Relaxed structures: Im-3m V(111) on P63/mmc Zn(0001)

3 cells of V(111) on 7 of Zn(0001), with [11-2] along [5-4-10]; the film is strained by −4.7% and −4.7% in the plane and +6.8% along its normal. The learned potential PET-MAD placed the film on the substrate, for up to three pairs of terminations. DFT then relaxed up to 6 Å on each side of the interface, with the rest of the substrate held and the rest of the film rigid, and the same atoms of each slab alone.

The interface (V42Zn35), relaxed in r2SCAN+rVV10:
77
Lattice="-1.3139 6.8271 0 -5.2555 -4.5514 0 0 0 35.84" pbc="T T F"
Zn -5.263 -1.517 6.527
Zn -2.636 -1.517 6.527
Zn -3.95 0.759 6.527
Zn -1.322 0.759 6.527
Zn -5.263 3.034 6.527
Zn -2.636 3.034 6.527
Zn -1.322 5.31 6.527
Zn -5.261 -3.035 8.905
Zn -3.947 -0.759 8.905
Zn -1.319 -0.759 8.905
Zn -5.261 1.516 8.905
Zn -2.633 1.516 8.905
Zn -3.947 3.792 8.905
Zn -1.319 3.792 8.905
Zn -5.255 -1.517 11.201
Zn -2.628 -1.517 11.201
Zn -3.942 0.759 11.201
Zn -1.314 0.759 11.201
Zn -5.255 3.034 11.201
Zn -2.628 3.034 11.201
Zn -1.314 5.31 11.201
Zn -3.952 -2.276 13.408
Zn -1.602 -0.888 13.384
Zn -5.234 1.836 13.383
Zn -1.061 3.641 13.377
Zn -2.624 1.529 13.528
Zn -4.29 -0.064 14.773
Zn -0.426 0.873 14.781
Zn -3.174 3.762 14.78
Zn -1.317 5.317 15.543
Zn -4.732 2.346 15.948
Zn -0.868 2.936 15.945
Zn -2.288 -0.705 15.954
Zn -3.943 -2.267 16.943
Zn -2.63 1.527 16.968
V -4.853 0.163 17.587
V -0.337 0.283 17.589
V -2.698 4.133 17.59
V -2.334 -0.695 18.584
V -4.702 2.38 18.583
V -0.85 2.893 18.582
V -3.941 -2.267 19.54
V -1.317 5.322 19.493
V -2.627 1.529 19.556
V -4.386 0.011 20.407
V -0.435 0.764 20.408
V -3.063 3.81 20.407
V -2.196 -0.746 21.336
V -4.821 2.287 21.333
V -0.876 3.047 21.332
V -3.95 -2.266 22.295
V -2.633 1.536 22.295
V -1.321 5.325 22.277
V -4.385 0.012 23.214
V -0.446 0.773 23.217
V -3.075 3.809 23.215
V -2.203 -0.742 24.139
V -4.831 2.292 24.139
V -0.889 3.051 24.139
V -3.954 -2.26 25.051
V -2.64 1.533 25.051
V -1.326 5.326 25.051
V -4.392 0.015 25.966
V -0.45 0.774 25.966
V -3.078 3.808 25.966
V -2.201 -0.744 26.879
V -4.829 2.29 26.879
V -0.887 3.049 26.879
V -3.951 -2.263 27.886
V -2.637 1.53 27.886
V -1.323 5.323 27.886
V -4.387 0.009 28.579
V -0.445 0.768 28.579
V -3.073 3.802 28.579
V -2.206 -0.748 29.425
V -4.833 2.287 29.425
V -0.892 3.045 29.425

The strained slab of Im-3m V(111) alone (V42), relaxed in r2SCAN+rVV10:
42
Lattice="-1.3139 6.8271 0 -5.2555 -4.5514 0 0 0 25.6" pbc="T T F"
V -5.018 -4.008 6.95
V -4.921 -0.45 6.95
V -3.2 4.515 6.95
V -2.221 -0.573 7.71
V -4.658 2.24 7.711
V -1.004 2.942 7.71
V -3.941 -2.257 8.635
V -1.313 5.329 8.635
V -2.625 1.535 8.855
V -4.397 0 9.601
V -0.409 0.768 9.604
V -3.068 3.838 9.601
V -2.189 -0.74 10.482
V -4.819 2.296 10.478
V -0.875 3.054 10.482
V -3.94 -2.255 11.439
V -2.627 1.537 11.437
V -1.313 5.328 11.438
V -4.387 0.016 12.368
V -0.429 0.775 12.372
V -3.069 3.82 12.368
V -2.195 -0.736 13.298
V -4.823 2.298 13.298
V -0.881 3.057 13.298
V -3.946 -2.254 14.21
V -2.632 1.539 14.21
V -1.318 5.332 14.21
V -4.384 0.021 15.125
V -0.442 0.78 15.125
V -3.07 3.814 15.125
V -2.193 -0.738 16.037
V -4.82 2.296 16.037
V -0.879 3.055 16.037
V -3.943 -2.257 17.045
V -2.629 1.536 17.045
V -1.315 5.329 17.045
V -4.378 0.015 17.737
V -0.437 0.774 17.737
V -3.065 3.808 17.737
V -2.198 -0.742 18.583
V -4.825 2.293 18.583
V -0.884 3.051 18.583
